Relaxed point defects in InGaO3 (R-3)

Each is one defect in a periodic cell, named by the atoms that it adds and removes. Nearby atoms may have rearranged, and its site needn't be the most stable one. Unless it was free, the lattice is the bulk crystal's, which may come from another functional.

O in place of one Ga atom (Ga15In16O49, charge -4, atomic moments summing to 0.9 μB), loosely relaxed in r2SCAN:
80
Lattice="-5.2261 -9.0519 0 -10.4522 0 0 -5.2261 -3.0173 -9.4093" pbc="T T T"
In -10.453 -9.128 -8.977
In -15.676 -9.02 -9.004
In -13.1 -4.488 -8.978
In -7.662 -4.451 -8.817
O -12.302 -11.577 -8.401
O -9.241 -10.593 -8.253
O -6.793 -6.323 -8.332
O -14.978 -4.792 -8.263
O -14.688 -10.619 -8.169
O -17.549 -9.154 -8.16
O -12.378 -9.038 -8.197
O -14.765 -7.369 -8.188
O -9.584 -7.345 -8.165
O -11.973 -6.09 -8.175
O -9.699 -4.612 -8.151
O -12.133 -2.831 -8.181
Ga -7.831 -7.574 -7.332
Ga -13.063 -7.49 -7.321
Ga -10.422 -2.986 -7.298
Ga -18.363 -10.61 -6.862
Ga -12.98 -10.584 -6.898
Ga -15.742 -5.85 -6.864
Ga -10.426 -6.013 -6.83
O -6.722 -4.226 -6.836
O -16.576 -10.751 -5.96
O -13.734 -8.933 -5.973
O -8.524 -8.949 -5.966
O -16.745 -7.446 -6.006
O -13.864 -6.239 -5.998
O -11.467 -7.398 -5.95
O -8.722 -6.268 -5.936
O -11.113 -4.417 -5.948
O -8.931 -2.836 -5.938
O -11.428 -10.631 -5.83
O -13.953 -2.89 -5.831
In -15.664 -9.038 -5.181
O -5.62 -4.964 -5.209
In -10.432 -9.011 -5.102
In -13.039 -4.539 -5.067
In -7.825 -4.51 -5.118
In -5.204 -2.978 -4.581
In -13.069 -7.541 -4.352
In -7.807 -7.541 -4.347
In -10.44 -2.967 -4.331
O -6.775 -9.154 -3.477
O -14.996 -7.596 -3.508
O -9.74 -7.622 -3.473
O -12.172 -5.84 -3.483
O -9.406 -4.605 -3.492
O -7.11 -3.111 -3.49
O -9.548 -1.254 -3.482
O -4.357 -1.306 -3.47
O -12.017 -9.103 -3.418
O -4.101 -4.523 -3.355
O -12.302 -3.092 -3.393
O -7.047 -5.891 -3.308
Ga -10.443 -6.016 -2.619
Ga -5.205 -5.955 -2.624
Ga -7.803 -1.507 -2.612
Ga -2.62 -1.492 -2.553
Ga -10.447 -9.061 -2.131
Ga -15.664 -9.019 -2.127
Ga -13.06 -4.475 -2.083
Ga -7.801 -4.494 -2.136
O -13.916 -9.249 -1.286
O -8.73 -9.237 -1.296
O -11.121 -7.429 -1.273
O -5.877 -7.394 -1.303
O -14.079 -5.899 -1.255
O -8.915 -5.863 -1.265
O -11.305 -4.738 -1.298
O -8.505 -2.906 -1.305
O -11.478 -1.363 -1.255
O -6.077 -4.693 -1.237
O -3.245 -2.861 -1.199
O -6.265 -1.394 -1.241
In -7.875 -7.483 -0.525
In -13.041 -7.519 -0.412
In -10.426 -3.029 -0.435
In -5.165 -2.986 -0.393
